Computed properties of K2InH5 (P4/mmm)

K2InH5 was derived from K2AlH5 (P4/mmm; itself a constructed crystal) by replacing Al by In.

We optimised the atoms and lattice with plane-wave HSE06 in our DFT code, keeping the symmetry. We then ran G0W0@HSE06 (VASP) on the result. For comparison we relaxed it with r2SCAN (our DFT code).

Computing times, on virtual CPUs of a shared AMD EPYC server
Method | k-points | One run
HSE06 (our DFT code) | 4×4×7 | 32 s on 2 CPUs
HSE06 (VASP) | 3×3×4 | not given
r2SCAN (our DFT code) | 4×4×7 | 21 s on 1 CPU
MS2 (GPAW) | 4×4×7 | not given
HISS (our DFT code) | 3×3×4 | 30 s on 1 CPU
G0W0@HSE06 (VASP) | 3×3×4 | not given
evGW@r2SCAN (VASP) | 3×3×4 | not given
RPA@r2SCAN (VASP) | n/a | not given
One run is the wall time to compute the 8-atom cell from scratch, at fixed geometry with those k-points, plus any analysis of its bands, orbitals and charges, which differs between methods. Semilocal runs correct the energies, forces and stresses of HSE06 (VASP) and HISS (our DFT code) for a coarse k-mesh, and a single run's time leaves them out. The RPA's time for a cell covers about twenty starts of its program, on the primitive cell and several k-meshes, which count as one run.

The G0W0@HSE06 gap is rough, as its basis and k-mesh aren't fully converged.

Property | Method and value
Band gap (eV) | HSE06 gives 2.16, G0W0@HSE06 gives 3.55, r2SCAN gives 1.64
Formation energy (eV/atom) | HSE06 gives −0.063, r2SCAN gives −0.124
Volume per atom (Å³) | HSE06 gives 18.06, r2SCAN gives 17.77
Harmonic-mean electron mass (m_e) | r2SCAN gives 0.415
Harmonic-mean hole mass (m_e) | r2SCAN gives 0.77

In HSE06 the gap is indirect; the valence edge is mainly H s; the conduction edge is mainly In s. evGW@r2SCAN tends to overestimate gaps. The self-consistent evGW@r2SCAN in the program VASP gives a band gap of 3.97 eV. Local-orbital LDA in the program CP2K disagrees on the band gap, giving 0.29 eV. PBEsol+D3(BJ) in the program GPAW disagrees on the volume per atom, giving 15.93 Å³. The cohesive energies that follow leave out zero-point motion and spin-orbit coupling. Auxiliary-field quantum Monte Carlo (AFQMC, in our DFT code with VASP) gives a cohesive energy of 2.09 ± 0.05 eV/atom at the HSE06 geometry, while PBEsol gives 2.09, r2SCAN gives 2.10, Hartree-Fock gives 1.44 and the RPA on Hartree-Fock's orbitals gives 1.92.

At 0 K, HSE06 finds no imaginary vibration at the zone centre. The RPA's numerical error is about 5 meV per atom in a crystal with a clear gap and 15 in one without, or at times three times that, so it doesn't resolve smaller differences. In RPA@r2SCAN (VASP), at the HSE06 geometry, this crystal's formation energy from the elements is −0.064 eV/atom.

data_K2InH5
_symmetry_space_group_name_H-M 'P4/mmm'
_symmetry_Int_Tables_number 123
_cell_length_a 6.067
_cell_length_b 6.067
_cell_length_c 3.924
_cell_angle_alpha 90
_cell_angle_beta 90
_cell_angle_gamma 90
loop_
_atom_site_label
_atom_site_fract_x
_atom_site_fract_y
_atom_site_fract_z
H1 0 0 0.5
H2 0.2246 0.2246 0
In1 0 0 0
K1 0 0.5 0.5